Relaxed point defects in HfSrCu2O4 (P2/c)

Each is one defect in a periodic cell, named by the atoms that it adds and removes. Nearby atoms may have rearranged, and its site needn't be the most stable one. Unless it was free, the lattice is the bulk crystal's, which may come from another functional.

Sr in place of one O atom (Cu16Hf8O31Sr9, charge +3, atomic moments summing to 0.5 μB), loosely relaxed in r2SCAN:
64
Lattice="4.1322 -7.2274 5.5737 4.1322 7.2274 5.5737 -3.9297 0 11.1819" pbc="T T T"
O -0.227 0.678 3.451
Cu 1.467 0.614 4.19
Cu 1.538 -2.242 4.404
O 3.317 -2.381 4.613
O 3.261 4.874 4.836
O 3.186 0.646 4.86
O -1.13 -0.751 6.26
O 4.86 -4.849 6.593
Hf 3.583 -6.361 6.936
Hf 3.559 0.822 6.907
Sr 3.615 -2.747 6.994
Cu 0.571 -0.731 6.963
Cu 0.557 1.886 6.952
Sr 4.653 4.51 7.136
O 2.323 2.436 7.222
O 2.283 -4.845 7.268
O 2.265 -0.712 7.694
O 3.927 0.674 9.042
Cu 6.023 -1.972 9.081
O -2.147 0.657 9.073
O 3.954 4.861 9.418
Sr 2.333 -4.655 9.692
Cu -0.343 -2.24 9.678
Cu 5.653 0.531 9.676
Sr 2.652 2.799 9.694
Hf 2.617 6.335 9.728
Hf 2.47 -0.619 9.792
Cu -0.461 0.619 9.768
O 1.495 -2.356 10.006
O 1.319 4.828 10.035
O 7.326 0.649 10.436
O 1.229 0.761 10.475
O 3.03 -0.676 11.812
O -3.006 -0.521 11.822
Sr 5.422 -2.643 11.873
O 2.963 -4.893 12.098
O 2.901 2.406 12.133
Sr 1.505 -2.745 12.501
Cu -1.303 -0.404 12.492
Cu 4.657 2.36 12.484
Sr 1.579 4.488 12.534
Hf 1.708 -6.429 12.577
Hf 1.655 0.906 12.635
Cu -1.445 2.333 12.607
O 0.406 -4.92 12.877
Cu 4.53 -0.124 12.887
O 0.329 2.357 12.954
O 6.346 -0.73 13.2
O 0.331 -0.66 13.257
O 1.991 0.72 14.677
O 1.926 -2.368 14.9
O 1.967 4.86 15.05
Cu 3.695 -2.293 15.227
Sr 0.65 -4.506 15.335
Cu 3.693 0.563 15.333
Hf 0.656 -0.875 15.351
Sr 0.548 2.739 15.37
Hf 0.648 6.371 15.373
O 5.368 0.57 16.079
O 1.011 -0.692 17.424
O 1.037 2.203 17.748
Cu 2.802 2.086 18.072
Cu 2.672 -0.687 18.215
O 4.393 -0.718 18.869

Sr in place of one O atom (Cu16Hf8O31Sr9, charge +1, atomic moments summing to 0.8 μB), loosely relaxed in r2SCAN:
64
Lattice="4.1322 -7.2274 5.5737 4.1322 7.2274 5.5737 -3.9297 0 11.1819" pbc="T T T"
O -0.202 0.657 3.416
Cu 1.511 0.606 4.1
Cu 1.566 -2.274 4.309
O 3.342 -2.349 4.603
O 3.223 4.903 4.63
O 3.197 0.674 4.843
O -1.108 -0.799 6.241
Hf 3.581 -6.394 6.896
Hf 3.53 0.871 6.908
Sr 3.755 -2.742 6.992
Sr 4.193 4.485 7.041
Cu 0.568 -0.767 7.145
O 2.316 2.518 7.205
O 2.327 -4.831 7.268
Cu 0.526 1.618 7.321
O 2.396 -0.795 7.708
O 3.916 0.811 9.01
O -2.139 0.69 9.13
Cu -0.249 0.584 9.444
O 3.942 4.841 9.443
Cu -0.325 -2.224 9.555
Cu 5.477 -2.002 9.595
Sr 2.524 -4.573 9.702
Cu 5.628 0.598 9.689
Sr 2.568 2.754 9.732
Hf 2.633 6.355 9.737
Hf 2.723 -0.75 9.795
O 1.485 -2.338 9.97
O 1.278 4.865 9.978
O 7.326 0.674 10.41
O 1.368 0.623 10.513
O -3.062 -0.607 11.811
O 3.043 -0.77 11.953
O 3.046 -4.662 12.134
O 2.931 2.411 12.165
Sr 4.848 -2.846 12.281
Sr 1.214 -2.709 12.418
Cu -1.406 2.26 12.542
Cu 4.693 2.39 12.506
Sr 1.552 4.513 12.493
Hf 1.918 -6.357 12.633
Cu -1.406 -0.47 12.584
Hf 1.694 0.864 12.594
Cu 4.641 -0.07 12.781
O 0.441 -4.966 12.886
O 0.363 2.345 12.9
O 6.386 -0.79 13.176
O 0.275 -0.588 13.293
O 2.052 0.709 14.672
O 1.894 -2.371 14.82
O 1.982 4.878 14.956
Cu 3.639 -2.262 15.23
Sr 0.649 -4.514 15.32
Sr 0.548 2.77 15.317
Hf 0.609 6.359 15.305
Hf 0.69 -0.834 15.366
Cu 3.77 0.629 15.355
O 5.477 0.661 16.08
O 1.056 -0.641 17.418
O 0.965 -4.91 17.742
O 1.042 2.237 17.714
Cu 2.814 2.121 18.075
Cu 2.752 -0.609 18.157
O 4.475 -0.664 18.813

Sr in place of one O atom (Cu16Hf8O31Sr9, charge -1, atomic moments summing to 0.6 μB), relaxed in r2SCAN:
64
Lattice="4.1322 -7.2274 5.5737 4.1322 7.2274 5.5737 -3.9297 0 11.1819" pbc="T T T"
Sr 1.767 -0.763 3.024
Cu 1.642 -3.552 4.505
O 3.333 4.846 4.564
O 3.259 0.623 4.853
Cu 1.001 0.946 5.083
O -1.287 -0.833 6.502
O 4.731 -4.905 6.588
O 4.756 2.454 6.645
Hf 3.11 -6.132 6.665
Sr 3.508 -2.697 6.937
Hf 3.531 0.863 6.943
Sr 3.366 4.591 6.978
Cu 0.464 -0.606 7.054
Cu 0.439 2.243 7.102
O 2.229 2.371 7.368
O 2.226 -4.663 7.643
O 2.195 -0.691 7.668
O 3.121 6.939 8.068
O 3.976 0.622 8.943
O -2.056 0.634 9.035
O 3.934 -2.333 9.373
O 4.197 4.898 9.497
Cu -0.41 -2.293 9.695
Hf 2.652 -0.828 9.743
Cu -0.334 0.627 9.661
Cu 5.683 -2.204 9.829
Sr 2.807 2.723 9.773
Sr 2.736 -4.464 9.912
Cu 5.623 1.245 9.956
O 1.495 4.875 9.992
Hf 2.86 6.344 10.008
O 1.344 -2.358 10.123
O 7.616 0.598 10.29
O 1.324 0.76 10.437
Cu -0.895 -0.71 11.682
O -2.793 -1.022 11.787
Cu 4.734 -0.158 11.767
O 2.896 -0.722 11.857
Cu 4.799 2.335 12.011
O 2.86 2.429 12.244
O 2.784 -4.827 12.39
Sr 1.363 4.414 12.476
Hf 1.534 -6.415 12.587
Sr 1.526 -2.717 12.561
Hf 1.678 0.871 12.563
Cu -1.563 2.209 12.561
O 0.203 2.239 12.944
O 0.223 -4.917 12.974
O 0.273 -0.663 13.279
O 2.082 0.683 14.656
O 1.988 4.713 14.8
O 2.06 -2.365 14.982
Cu 3.842 -2.265 15.247
Sr 0.785 -4.51 15.331
Hf 0.798 -0.847 15.423
Cu 3.789 0.572 15.374
Sr 0.655 2.703 15.377
Hf 0.804 6.293 15.397
O -0.634 -2.275 15.575
O 5.512 0.644 16.058
O 1.023 -0.698 17.48
Cu 2.709 -0.641 18.18
Cu 2.555 2.329 18.372
O 4.393 -0.718 18.862

Sr in place of one Cu atom (Cu15Hf8O32Sr9, charge +1), loosely relaxed in r2SCAN:
64
Lattice="4.1322 -7.2274 5.5737 4.1322 7.2274 5.5737 -3.9297 0 11.1819" pbc="T T T"
O -0.104 0.677 3.479
Cu 1.53 -2.256 4.021
Cu 1.6 0.65 4.16
O 3.285 0.754 4.879
O -1.048 -0.567 6.2
O 4.918 -4.729 6.644
Sr 3.095 -2.684 6.854
Sr 3.604 4.512 6.899
Hf 3.705 -6.35 6.984
Cu 0.589 -0.432 6.983
Hf 3.675 0.865 6.997
Cu 0.59 2.33 6.985
O 2.358 2.385 7.32
O 2.336 -4.929 7.38
O 2.23 -0.563 7.758
O 4.038 0.712 9.091
O -2.098 0.751 9.076
O 3.933 -2.338 9.242
O 3.884 4.868 9.333
Sr 2.585 2.746 9.744
Hf 2.623 6.405 9.73
Sr 2.748 -4.48 9.792
Cu 5.639 -2.231 9.798
Hf 2.693 -0.822 9.801
Cu -0.41 0.659 9.789
Cu -0.34 -2.263 9.928
Cu 5.713 0.668 9.855
O 1.438 -2.362 10.195
O 1.388 4.883 10.282
O 1.289 0.681 10.48
O 7.449 0.704 10.472
O -3.063 -0.67 11.872
O 3.014 -0.661 11.88
O 2.956 -4.845 12.215
O 2.984 2.297 12.155
Hf 1.639 -6.364 12.533
Cu 4.725 -0.605 12.546
Hf 1.614 0.878 12.549
Sr 1.708 -2.717 12.628
Cu -1.374 -0.61 12.575
Cu -1.369 2.188 12.569
Cu 4.726 2.161 12.556
Sr 2.211 4.542 12.674
O 0.383 -4.851 12.932
O 0.405 2.5 12.895
O 6.432 -0.658 13.224
O 0.32 -0.667 13.269
O 2.003 0.701 14.636
O 2.012 -2.302 15.149
O 2.033 4.871 15.114
Cu 3.808 -2.262 15.325
Cu 3.737 0.67 15.256
Hf 0.761 6.418 15.329
Sr 0.671 -4.467 15.361
Hf 0.629 -0.812 15.384
Sr 0.726 2.761 15.359
O -0.643 -2.358 15.597
O -0.624 4.931 15.564
O 5.414 0.715 16.014
O 0.878 -0.78 17.472
O 1.003 2.375 17.785
Cu 2.759 2.371 18.145
Sr 2.748 -2.024 18.155
O 4.633 -0.78 18.816

Sr in place of one Hf atom (Cu16Hf7O32Sr9, charge -2), loosely relaxed in r2SCAN:
64
Lattice="4.1322 -7.2274 5.5737 4.1322 7.2274 5.5737 -3.9297 0 11.1819" pbc="T T T"
O -0.209 0.646 3.845
Cu 1.574 -2.301 4.176
Cu 1.5 0.614 4.424
O 3.331 4.815 4.511
O 3.274 0.691 4.895
O -1.143 -0.744 6.363
Sr 3.655 -6.332 6.975
Sr 3.618 -2.655 6.958
Cu 0.566 -0.613 7.026
Hf 3.643 0.869 6.971
Cu 0.598 2.245 6.996
Sr 3.627 4.532 6.961
O 2.365 2.383 7.339
O 2.233 -4.481 7.503
O 2.273 -0.622 7.706
O -2.063 0.643 9.042
O 4.013 0.685 9.047
O 3.931 -2.335 9.426
O 3.944 4.816 9.409
Cu 5.786 0.614 9.523
Cu -0.399 -2.295 9.746
Cu 5.704 -2.301 9.728
Cu -0.372 0.602 9.746
Sr 2.649 -4.489 9.813
Hf 2.649 -0.84 9.778
Sr 2.687 2.726 9.768
Hf 2.638 6.334 9.811
O 1.354 -2.321 10.172
O 1.361 4.763 10.214
O 1.316 0.703 10.472
O -2.933 -0.912 11.694
O 3.008 -0.695 11.861
O 2.952 2.326 12.163
O 2.961 -4.878 12.254
Cu -1.287 -0.776 12.422
Cu -1.332 2.507 12.5
Hf 1.674 -6.419 12.56
Sr 1.677 -2.746 12.558
Hf 1.673 0.845 12.559
Cu 4.681 2.483 12.634
Sr 1.67 4.433 12.556
Cu 4.638 -0.745 12.699
O 0.39 -4.874 12.872
O 0.396 2.326 12.964
O 0.342 -0.698 13.256
O 6.284 -0.895 13.423
O 2.037 0.698 14.646
O 1.997 -2.321 14.945
O 1.991 4.765 14.897
Sr 0.714 -4.49 15.315
Hf 0.704 -0.84 15.342
Hf 0.71 6.334 15.307
Cu 3.751 -2.299 15.369
Cu 3.731 0.605 15.358
Sr 0.679 2.726 15.358
O -0.585 -2.334 15.674
O 5.416 0.647 16.078
O 1.071 -0.633 17.417
O 1.117 -4.459 17.629
O 0.985 2.385 17.787
Cu 2.776 -0.615 18.102
Cu 2.751 2.256 18.133
O 4.488 -0.74 18.756
O 3.566 0.651 21.286

Cu in place of one O atom (Cu17Hf8O31Sr8, charge +1), loosely relaxed in r2SCAN:
64
Lattice="4.1322 -7.2274 5.5737 4.1322 7.2274 5.5737 -3.9297 0 11.1819" pbc="T T T"
O -0.199 0.752 3.47
Cu 1.604 -2.268 4.191
Cu 1.529 0.68 4.163
O 3.358 -2.373 4.63
O 3.24 0.692 4.894
O -1.032 -0.665 6.259
Hf 3.661 -6.38 6.938
Cu 0.578 2.19 6.94
Sr 3.55 4.489 6.901
Sr 3.738 -2.757 7.033
Cu 0.645 -0.671 7.049
Hf 3.647 0.834 6.956
O 2.348 -4.85 7.158
O 2.33 2.298 7.36
O 2.378 -0.742 7.746
O -2.019 0.736 9.031
O 4.029 0.708 9.078
O 3.98 4.87 9.333
Sr 2.075 -4.656 9.544
Cu -0.3 -2.184 9.598
Cu -0.304 0.651 9.675
Sr 2.674 2.776 9.737
Hf 2.706 6.363 9.739
Cu 5.727 0.628 9.762
Cu 5.593 -1.947 9.918
Hf 2.715 -0.736 9.86
O 1.487 -2.323 9.996
O 1.377 4.874 10.063
O 7.444 0.709 10.409
O 1.362 0.693 10.465
Cu 4.113 -3.193 11.065
O -3.095 -0.696 11.845
O 2.985 -4.728 11.947
O 2.945 -0.681 11.938
O 2.937 2.39 12.161
Cu 4.741 -0.824 12.421
Cu 4.718 2.318 12.361
Sr 1.424 -2.681 12.488
Sr 1.608 4.531 12.511
Hf 1.768 -6.36 12.551
Cu -1.438 -0.566 12.626
Hf 1.67 0.892 12.619
Cu -1.362 2.262 12.589
O 0.423 -4.89 12.881
O 0.394 2.401 12.956
O 6.414 -0.675 13.221
O 0.269 -0.616 13.295
O 2.011 0.719 14.674
O 1.963 -2.326 14.885
O 2.041 4.913 14.934
Cu 3.74 -2.261 15.234
Sr 0.727 -4.477 15.339
Hf 0.716 6.398 15.319
Hf 0.669 -0.845 15.365
Sr 0.693 2.785 15.371
Cu 3.655 0.523 15.467
O -0.596 4.938 15.614
O 5.382 0.552 16.101
O 1.086 -0.683 17.438
O 1.021 -4.875 17.758
O 0.994 2.355 17.801
Cu 2.807 -0.564 18.096
Cu 2.771 2.239 18.132
O 4.515 -0.608 18.802

Cu in place of one O atom (Cu17Hf8O31Sr8, charge +3), loosely relaxed in r2SCAN:
64
Lattice="4.1322 -7.2274 5.5737 4.1322 7.2274 5.5737 -3.9297 0 11.1819" pbc="T T T"
O -0.088 0.674 3.44
Cu 1.696 -2.27 4.028
Cu 1.635 0.589 4.096
O 3.263 4.894 4.541
O 3.311 0.635 4.879
O -1.097 -0.682 6.269
O 4.887 -4.774 6.643
O 4.917 2.296 6.652
Sr 3.379 -2.783 6.765
Hf 3.678 -6.365 6.926
Hf 3.662 0.771 6.923
Cu 0.598 2.299 7.007
Sr 3.728 4.466 6.992
Cu 0.55 -0.671 7.07
O 2.312 -4.921 7.327
O 2.357 2.244 7.39
O 2.292 -0.738 7.692
O -2.026 0.638 9.041
O 4.032 0.505 9.096
O 4.04 4.909 9.385
Cu -0.292 -2.241 9.48
Sr 2.651 -4.607 9.727
Cu -0.339 0.567 9.715
Cu 5.744 0.593 9.747
Hf 2.711 6.374 9.741
Hf 2.455 -0.662 9.759
Sr 2.846 2.788 9.772
O 1.517 -2.418 9.932
O 1.414 4.852 9.993
O 7.457 0.742 10.4
O 1.311 0.747 10.509
Cu 5.677 -1.798 10.606
O 3.009 -0.863 11.818
O -3.091 -0.685 11.825
O 2.956 -4.646 12.209
Cu 3.828 -2.75 12.205
O 2.939 2.371 12.186
Sr 0.897 -2.719 12.388
Cu 4.728 -0.588 12.534
Sr 1.548 4.505 12.47
Hf 1.709 -6.389 12.578
Cu 4.683 2.226 12.589
Cu -1.478 -0.494 12.669
Hf 1.648 0.917 12.661
Cu -1.424 2.283 12.658
O 0.362 -4.973 12.992
O 0.359 2.365 12.982
O 6.434 -0.654 13.222
O 0.248 -0.546 13.302
O 2.053 -2.306 14.639
O 2.094 0.717 14.661
O 2.016 4.888 14.922
Cu 3.837 -2.266 14.951
Hf 0.799 -0.872 15.335
Cu 3.806 0.657 15.334
Hf 0.673 6.363 15.315
Sr 1.01 -4.478 15.364
Sr 0.685 2.763 15.398
O -0.467 -2.43 15.568
O 5.499 0.702 16.052
O 1.056 -0.809 17.431
Cu 2.76 -0.63 18.111
Cu 2.728 2.12 18.241
O 4.473 -0.649 18.796

Cu in place of one O atom (Cu17Hf8O31Sr8, charge -1), loosely relaxed in r2SCAN:
64
Lattice="4.1322 -7.2274 5.5737 4.1322 7.2274 5.5737 -3.9297 0 11.1819" pbc="T T T"
O -0.116 0.638 3.425
Cu 1.574 -2.242 4.083
Cu 1.622 0.677 4.054
O 3.315 -2.377 4.575
O 3.277 0.751 4.874
O -1.133 -0.679 6.283
O 4.811 -4.956 6.521
O 4.815 2.418 6.711
Sr 3.272 4.507 6.846
Hf 3.501 -6.411 6.923
Sr 3.585 -2.755 6.993
Hf 3.542 0.866 6.967
Cu 0.534 -0.656 7.112
Cu 0.478 2.273 7.111
O 2.272 -4.867 7.415
O 2.241 2.338 7.435
O 2.285 -0.691 7.751
O 3.955 0.764 9.045
O -2.073 0.712 9.05
O 3.936 4.912 9.278
Cu -0.107 -2.201 9.556
Cu -0.338 0.711 9.658
Hf 2.635 6.385 9.73
Sr 2.897 -4.544 9.818
Sr 2.801 2.812 9.825
Hf 2.675 -0.664 9.92
Cu 5.612 0.413 9.869
O 1.666 -2.408 10.003
Cu 4.967 -2.007 9.997
O 1.356 4.859 10.124
O 7.399 0.619 10.405
O 1.309 0.831 10.472
O -3.181 -0.746 11.917
Cu 4.773 -0.798 12.018
O 2.733 -0.628 12.005
O 2.864 -4.83 12.249
O 2.86 2.399 12.291
Sr 1.525 -2.708 12.521
Hf 1.612 -6.386 12.555
Hf 1.531 0.892 12.634
Sr 1.52 4.512 12.556
Cu -1.543 -0.621 12.742
Cu 4.629 2.288 12.66
Cu -1.518 2.364 12.736
O 0.296 -4.893 12.934
O 0.276 2.412 13.105
O 0.19 -0.64 13.348
O 6.264 -0.636 13.301
O 2.042 0.641 14.67
O 2.223 4.978 14.923
O 1.944 -2.359 14.952
Sr 0.686 -4.513 15.35
Cu 3.714 -2.295 15.321
Cu 3.756 0.616 15.337
Hf 0.661 -0.847 15.399
Hf 0.776 6.349 15.39
Sr 1.057 2.77 15.483
O -0.357 4.75 15.639
O 5.458 0.725 16.029
O 0.99 -0.649 17.455
Cu 2.661 -0.808 18.294
Cu 2.648 2.293 18.257
O 4.437 -0.669 18.88
Cu 2.47 -2.936 19.744

Cu in place of one O atom (Cu17Hf8O31Sr8, charge -3), loosely relaxed in r2SCAN:
64
Lattice="4.1322 -7.2274 5.5737 4.1322 7.2274 5.5737 -3.9297 0 11.1819" pbc="T T T"
O -0.264 0.684 3.432
Cu 1.508 2.28 4.082
Cu 1.456 -2.334 4.25
O 3.211 -2.336 4.655
O 3.267 0.778 4.882
O -1.085 -0.714 6.289
Cu 0.669 3.067 6.349
O 4.877 2.378 6.683
Sr 3.409 4.46 6.867
Hf 3.522 -6.415 6.957
Hf 3.509 0.893 6.987
Sr 3.766 -2.751 7.053
Cu 0.591 -0.814 7.097
O 2.282 -4.822 7.3
O 2.189 2.314 7.369
O 2.334 -0.766 7.762
O -2.104 0.782 9.133
O 3.893 0.851 9.077
O 3.854 4.824 9.347
Cu -0.097 -2.186 9.596
Cu 5.674 -0.497 9.717
Sr 2.499 2.78 9.735
Hf 2.648 6.39 9.713
Sr 2.479 -4.627 9.775
Cu -0.42 0.628 9.839
Hf 2.812 -0.654 9.913
Cu 4.762 -2.672 10.144
O 1.662 -2.337 10.087
O 1.267 4.915 10.16
O 7.304 0.512 10.426
O 1.284 0.726 10.513
O -3.117 -0.706 11.947
O 2.937 -0.543 11.995
Cu 4.833 -1.342 12.066
O 2.868 2.437 12.221
O 2.997 -4.944 12.28
Hf 1.728 -6.371 12.597
Sr 1.88 -2.728 12.61
Cu -1.407 -0.653 12.581
Hf 1.607 0.877 12.616
Cu 4.64 2.451 12.553
Sr 1.561 4.534 12.577
Cu -1.527 2.453 12.8
O 0.374 -4.847 12.858
O 0.316 2.381 13.025
O 0.276 -0.685 13.291
O 6.293 -0.72 13.254
O 2.024 0.618 14.676
O 2.251 4.996 14.913
O 1.843 -2.392 15.062
Sr 0.413 -4.522 15.304
Cu 3.615 -2.281 15.435
Hf 0.534 -0.801 15.416
Sr 0.965 2.716 15.442
Hf 0.794 6.389 15.422
Cu 3.674 0.543 15.467
O -0.234 4.749 15.687
O 5.392 0.619 16.111
O 1.025 -0.643 17.436
O 0.902 -4.968 17.628
Cu 2.727 2.283 18.13
Cu 2.688 -0.741 18.32
O 4.48 -0.652 18.921
Cu 2.521 -2.783 19.874

Cu in place of one O atom (Cu17Hf8O31Sr8, charge +2, atomic moments summing to 0.8 μB), loosely relaxed in r2SCAN:
64
Lattice="4.1322 -7.2274 5.5737 4.1322 7.2274 5.5737 -3.9297 0 11.1819" pbc="T T T"
O -0.198 0.738 3.453
Cu 1.603 -2.267 4.199
Cu 1.525 0.674 4.166
O 3.362 -2.376 4.6
O 3.239 0.685 4.889
O -1.038 -0.668 6.249
Hf 3.673 -6.378 6.925
Hf 3.662 0.824 6.939
Cu 0.6 2.137 6.921
Sr 3.658 4.48 6.934
Sr 3.676 -2.752 6.976
Cu 0.637 -0.678 7.027
O 2.347 -4.863 7.167
O 2.348 2.292 7.352
O 2.364 -0.738 7.724
O -2.042 0.72 9.031
O 4.025 0.676 9.081
O 3.979 4.873 9.356
Sr 2.149 -4.669 9.567
Cu -0.279 -2.194 9.585
Cu -0.35 0.616 9.698
Cu 5.727 0.662 9.747
Sr 2.669 2.794 9.731
Hf 2.69 6.358 9.733
Hf 2.597 -0.659 9.822
O 1.526 -2.346 9.972
Cu 5.661 -1.821 10.15
O 1.364 4.875 10.057
O 7.439 0.705 10.397
O 1.315 0.723 10.469
Cu 4.142 -3.102 11.348
O -3.087 -0.684 11.827
O 2.942 -0.685 11.897
O 3.001 -4.724 11.964
O 2.947 2.38 12.15
Cu 4.735 -0.829 12.376
Cu 4.723 2.303 12.369
Sr 1.343 -2.683 12.467
Sr 1.62 4.523 12.51
Hf 1.757 -6.374 12.551
Cu -1.435 -0.542 12.609
Hf 1.669 0.909 12.646
Cu -1.371 2.271 12.579
O 0.424 -4.9 12.874
O 0.387 2.4 12.948
O 6.403 -0.689 13.195
O 0.266 -0.601 13.288
O 2.018 0.722 14.675
O 1.963 -2.326 14.848
O 2.053 4.909 14.939
Cu 3.735 -2.265 15.213
Sr 0.747 -4.482 15.327
Hf 0.721 6.389 15.305
Hf 0.678 -0.846 15.357
Sr 0.682 2.777 15.36
Cu 3.655 0.535 15.483
O -0.599 4.913 15.637
O 5.388 0.563 16.094
O 1.083 -0.708 17.431
O 1.009 -4.854 17.76
O 1.007 2.334 17.787
Cu 2.811 -0.582 18.07
Cu 2.779 2.211 18.113
O 4.512 -0.626 18.792

Cu in place of one O atom (Cu17Hf8O31Sr8, charge -2, atomic moments summing to 0.7 μB), relaxed in r2SCAN:
64
Lattice="4.1322 -7.2274 5.5737 4.1322 7.2274 5.5737 -3.9297 0 11.1819" pbc="T T T"
O -0.27 0.773 3.452
Cu 1.039 2.317 3.834
Cu 1.545 -2.323 4.209
O 3.283 -2.354 4.669
O 3.398 0.727 4.931
O -1.055 -0.699 6.305
Cu 0.645 2.642 6.393
O 4.906 2.413 6.71
Hf 3.528 -6.402 6.925
Sr 3.392 4.488 6.863
Hf 3.601 0.871 6.971
Sr 3.739 -2.764 7.084
Cu 0.613 -0.791 7.127
O 2.26 -4.829 7.228
O 2.254 2.319 7.323
O 2.357 -0.739 7.777
Cu 6.345 -2.839 8.836
O -2.074 0.782 9.102
O 3.979 0.803 9.086
O 3.937 4.875 9.321
Cu -0.12 -2.134 9.599
Sr 2.191 -4.637 9.691
Sr 2.641 2.798 9.731
Hf 2.7 6.399 9.743
Cu 5.59 -0.475 9.787
Cu -0.377 0.655 9.777
Hf 2.766 -0.624 9.911
O 1.644 -2.314 10.082
O 1.353 4.89 10.132
Cu 4.703 -2.704 10.37
O 7.325 0.516 10.427
O 1.309 0.78 10.486
O -3.11 -0.705 11.95
O 2.889 -0.543 12.002
O 2.926 -4.898 12.102
Cu 4.816 -1.063 12.106
O 2.846 2.438 12.21
Cu 4.62 2.424 12.494
Hf 1.728 -6.383 12.593
Sr 1.842 -2.712 12.602
Cu -1.417 -0.691 12.629
Hf 1.57 0.891 12.623
Sr 1.539 4.528 12.569
Cu -1.531 2.492 12.815
O 0.4 -4.848 12.858
O 0.298 2.391 13.048
O 0.274 -0.699 13.315
O 6.323 -0.689 13.282
O 2.037 0.635 14.657
O 2.234 4.99 14.908
O 1.924 -2.406 15.05
Sr 0.455 -4.516 15.302
Cu 3.697 -2.31 15.401
Hf 0.61 -0.828 15.432
Cu 3.681 0.503 15.428
Hf 0.807 6.391 15.425
Sr 0.932 2.708 15.454
O -0.262 4.77 15.68
O 5.364 0.545 16.13
O 1.069 -0.715 17.502
O 0.912 -4.951 17.632
Cu 2.754 2.341 18.149
Cu 2.706 -0.809 18.372
O 4.481 -0.644 18.919

Cu in place of one O atom (Cu17Hf8O31Sr8, charge -4, atomic moments summing to 0.6 μB), loosely relaxed in r2SCAN:
64
Lattice="4.1322 -7.2274 5.5737 4.1322 7.2274 5.5737 -3.9297 0 11.1819" pbc="T T T"
O -0.272 0.698 3.448
Cu 1.461 2.31 4.056
Cu 1.451 -2.336 4.275
O 3.207 -2.339 4.655
O 3.257 0.766 4.869
O -1.089 -0.726 6.3
Cu 0.672 3.179 6.395
O 4.898 2.359 6.665
Sr 3.436 4.455 6.908
Hf 3.528 -6.409 6.966
Hf 3.523 0.876 6.974
Sr 3.875 -2.758 7.065
Cu 0.594 -0.84 7.093
O 2.295 -4.807 7.304
O 2.207 2.291 7.344
O 2.34 -0.787 7.749
O 3.884 0.847 9.074
O -2.098 0.797 9.156
O 3.848 4.825 9.378
Cu -0.154 -2.168 9.619
Cu 5.664 -0.495 9.688
Sr 2.465 2.771 9.718
Hf 2.64 6.403 9.719
Sr 2.45 -4.599 9.776
Hf 2.822 -0.69 9.887
Cu -0.417 0.642 9.858
Cu 4.737 -2.665 10.106
O 1.594 -2.314 10.129
O 1.261 4.923 10.154
O 7.284 0.515 10.436
O 1.29 0.722 10.515
O -3.101 -0.683 11.951
O 2.983 -0.531 11.966
Cu 4.834 -1.479 12.114
O 2.881 2.461 12.206
O 3.024 -4.957 12.27
Cu 4.653 2.48 12.547
Hf 1.758 -6.376 12.613
Sr 1.932 -2.727 12.621
Cu -1.384 -0.632 12.568
Hf 1.65 0.868 12.607
Sr 1.458 4.528 12.566
O 0.4 -4.839 12.848
Cu -1.52 2.51 12.814
O 0.34 2.327 12.999
O 0.302 -0.693 13.275
O 6.306 -0.705 13.263
O 2.026 0.619 14.682
O 2.203 4.985 14.887
O 1.828 -2.405 15.064
Sr 0.391 -4.527 15.299
Cu 3.601 -2.286 15.442
Hf 0.528 -0.804 15.405
Sr 0.887 2.711 15.417
Hf 0.761 6.391 15.421
Cu 3.668 0.546 15.489
O -0.255 4.762 15.761
O 5.391 0.621 16.125
O 1.025 -0.635 17.409
O 0.911 -4.982 17.607
Cu 2.754 2.28 18.1
Cu 2.697 -0.845 18.303
O 4.494 -0.602 18.934
Cu 2.555 -2.768 19.853

Cu in place of one Sr atom (Cu17Hf8O32Sr7, charge -1), loosely relaxed in r2SCAN:
64
Lattice="4.1322 -7.2274 5.5737 4.1322 7.2274 5.5737 -3.9297 0 11.1819" pbc="T T T"
O -0.117 0.625 3.499
Cu 1.515 -2.305 4.103
Cu 1.59 0.615 4.188
O 3.273 -2.319 4.583
O 3.297 0.724 4.877
Cu 2.627 -1.814 6.272
O -1.141 -0.665 6.288
O 4.929 2.427 6.659
Cu 0.579 2.265 6.911
Sr 3.526 4.487 6.921
Hf 3.638 -6.424 6.972
Hf 3.712 0.865 6.982
Cu 0.52 -0.576 7.062
O 2.306 -5.012 7.271
O 2.339 2.322 7.306
O 2.264 -0.668 7.703
O -2.078 0.732 9.076
O 4.013 0.705 9.053
O 3.88 4.832 9.358
Sr 2.809 -4.397 9.562
O 4.029 -2.302 9.564
Cu -0.324 -2.254 9.72
Cu 5.796 -2.276 9.739
Cu 5.731 0.612 9.731
Sr 2.599 2.728 9.729
Hf 2.728 -0.877 9.785
Cu -0.384 0.612 9.768
Hf 2.633 6.39 9.769
O 1.423 -2.371 10.121
O 1.338 4.874 10.151
O 7.431 0.638 10.44
O 1.31 0.679 10.477
O -3.081 -0.787 11.86
O 3.004 -0.669 11.879
O 2.956 -4.829 12.091
O 2.928 2.38 12.146
Hf 1.652 0.86 12.541
Cu 4.69 2.236 12.497
Sr 1.66 4.514 12.55
Hf 1.673 -6.312 12.555
Sr 1.671 -2.747 12.554
Cu -1.39 -0.65 12.585
Cu 4.692 -0.612 12.605
Cu -1.324 2.188 12.649
O 0.392 -4.827 13.042
O 0.425 2.396 13.004
O 0.318 -0.672 13.281
O 6.396 -0.735 13.278
O 2.061 0.667 14.627
O 2.051 4.884 14.937
O 1.942 -2.371 14.982
Cu 3.767 0.615 15.315
Hf 0.753 6.388 15.349
Cu 3.708 -2.258 15.355
Hf 0.728 -0.819 15.372
Sr 0.834 2.748 15.398
Sr 0.636 -4.418 15.561
O -0.497 4.829 15.642
O 5.451 0.729 16.035
O 1.176 -0.502 17.365
O 1.074 -5.063 17.839
Cu 2.831 -0.545 18.114
Cu 2.758 2.311 18.254
O 4.506 -0.661 18.837
